Relaxed point defects in AgInSi2O6 (C2/c)

Each is one defect in a periodic cell, named by the atoms that it adds and removes. Nearby atoms may have rearranged, and its site needn't be the most stable one. Unless it was free, the lattice is the bulk crystal's, which may come from another functional.

Al in place of one Si atom (Ag8AlIn8O48Si15, charge -1), loosely relaxed in r2SCAN:
80
Lattice="-9.9892 0 0.0136 -1.5605 9.2821 5.1557 1.5605 9.2821 -5.1557" pbc="T T T"
O -7.542 9.954 -4.418
In -8.795 8.31 -3.871
Al -5.869 10.09 -3.901
Ag -3.989 7.499 -3.843
Si -1.746 10.077 -3.825
O -0.367 6.92 -3.55
O -5.37 11.668 -3.446
O -0.195 9.971 -3.33
O -7.672 4.763 -2.616
O -2.669 9.406 -2.634
O -0.768 4.547 -2.507
O -5.692 9.054 -2.477
O -0.744 13.815 -2.501
O -3.247 3.966 -1.803
O -8.229 8.591 -1.8
O -3.224 13.286 -1.784
O -3.058 7.028 -1.592
O -8.027 11.657 -1.549
Si -1.688 3.849 -1.325
In -4.611 5.648 -1.273
Ag -9.566 6.494 -1.284
Si -6.659 8.458 -1.328
Si -2.539 8.504 -1.257
In -9.589 10.286 -1.287
Ag -4.661 11.105 -1.294
Si -1.674 13.162 -1.303
In -4.615 14.936 -1.26
Ag -9.563 15.781 -1.288
Si -7.52 3.861 -1.234
Si -7.515 13.134 -1.23
O -1.175 2.369 -1.032
O -1.145 11.69 -0.959
O -6.203 16.274 -1.009
O -6.219 6.96 -0.931
O -5.961 3.963 -0.761
O -0.979 8.611 -0.771
O -5.969 13.266 -0.723
O -6.439 0.157 -0.056
O -3.435 18.46 -0.05
O -8.438 4.521 -0.036
O -3.452 9.157 -0.048
O -6.521 9.382 0.044
O -8.454 13.791 -0.039
O -1.534 4.723 0.073
O -1.535 14.062 0.08
O -4.012 5.306 0.776
O -9.009 9.958 0.758
O -4.024 14.626 0.79
O -3.806 2.273 0.993
O -8.859 6.875 0.985
O -3.83 11.537 0.968
O -8.832 16.163 0.984
Si -7.444 10.041 1.229
Ag -10.266 2.758 1.27
In -5.385 3.643 1.323
Si -8.297 5.423 1.347
Si -2.454 5.407 1.258
Ag -5.386 7.439 1.295
In -0.394 8.28 1.272
Si -3.312 10.066 1.327
Ag -0.392 12.075 1.298
In -5.38 12.915 1.311
Si -8.312 14.697 1.338
Si -2.466 14.734 1.268
O -1.943 6.887 1.579
O -6.923 11.508 1.605
O -6.742 5.371 1.831
O -1.754 9.958 1.811
O -6.755 14.593 1.829
O -9.219 4.742 2.538
O -4.24 9.409 2.52
O -7.294 9.083 2.56
O -9.783 8.604 3.315
O -4.635 7.039 3.564
O -9.611 11.682 3.554
Si -8.216 8.492 3.798
Si -4.098 8.505 3.902
In -11.148 10.268 3.885
Ag -6.291 11.095 3.918
O -2.538 8.567 4.359

Al in place of one Si atom (Ag8AlIn8O48Si15, atomic moments summing to 0.9 μB), loosely relaxed in r2SCAN:
80
Lattice="-9.9892 0 0.0136 -1.5605 9.2821 5.1557 1.5605 9.2821 -5.1557" pbc="T T T"
O -7.531 9.97 -4.417
Ag -3.971 7.502 -3.855
In -8.799 8.309 -3.87
Al -5.858 10.067 -3.9
Si -1.746 10.071 -3.83
O -0.359 6.902 -3.534
O -5.286 11.62 -3.366
O -0.195 9.963 -3.33
O -7.679 4.804 -2.595
O -2.673 9.415 -2.631
O -0.762 13.805 -2.508
O -5.657 9.1 -2.436
O -3.239 3.944 -1.794
O -8.202 8.599 -1.801
O -3.238 13.246 -1.778
O -3.029 7.005 -1.639
O -8.06 11.68 -1.607
Si -1.679 3.854 -1.307
In -4.595 5.655 -1.283
Ag -9.552 6.504 -1.293
Si -6.641 8.497 -1.299
Si -2.526 8.48 -1.275
In -9.593 10.276 -1.285
Ag -4.63 11.2 -1.336
Si -1.672 13.151 -1.302
Ag -9.571 15.792 -1.279
Si -7.529 3.869 -1.236
Si -7.537 13.143 -1.23
In -4.625 14.929 -1.245
O -1.149 2.383 -0.975
O -6.205 16.273 -0.99
O -6.161 7.015 -0.874
O -1.15 11.68 -0.949
O -5.969 3.976 -0.754
O -0.97 8.597 -0.779
O -5.978 13.225 -0.726
O -6.44 0.168 -0.067
O -3.456 9.101 -0.065
O -3.44 18.446 -0.051
O -8.441 4.483 -0.008
O -6.512 9.447 0.049
O -8.458 13.781 -0.021
O -1.53 4.745 0.077
O -1.543 14.064 0.07
O -4.006 5.338 0.771
O -9.011 9.967 0.758
O -3.921 11.465 0.84
O -4.025 14.603 0.789
O -3.809 2.267 0.982
O -8.853 6.872 0.952
O -8.823 16.176 0.971
Si -7.45 10.054 1.247
Ag -10.288 2.73 1.273
In -5.345 3.68 1.293
Si -8.307 5.421 1.349
Si -2.447 5.421 1.265
Ag -5.445 7.4 1.325
In -0.39 8.285 1.268
Si -3.334 10.03 1.29
Ag -10.366 12.075 1.305
In -5.401 12.915 1.336
Si -8.317 14.707 1.344
Si -2.464 14.72 1.273
O -1.927 6.892 1.61
O -6.943 11.519 1.655
O -6.748 5.349 1.841
O -1.778 9.976 1.79
O -6.759 14.602 1.835
O -7.296 9.058 2.549
O -4.249 9.419 2.513
O -9.226 4.773 2.555
O -2.329 13.798 2.642
O -9.786 8.604 3.31
O -4.663 7.051 3.519
O -9.613 11.689 3.539
Si -8.219 8.487 3.795
Si -4.105 8.51 3.891
In -11.149 10.264 3.866
Ag -6.293 11.092 3.929
O -2.545 8.566 4.356
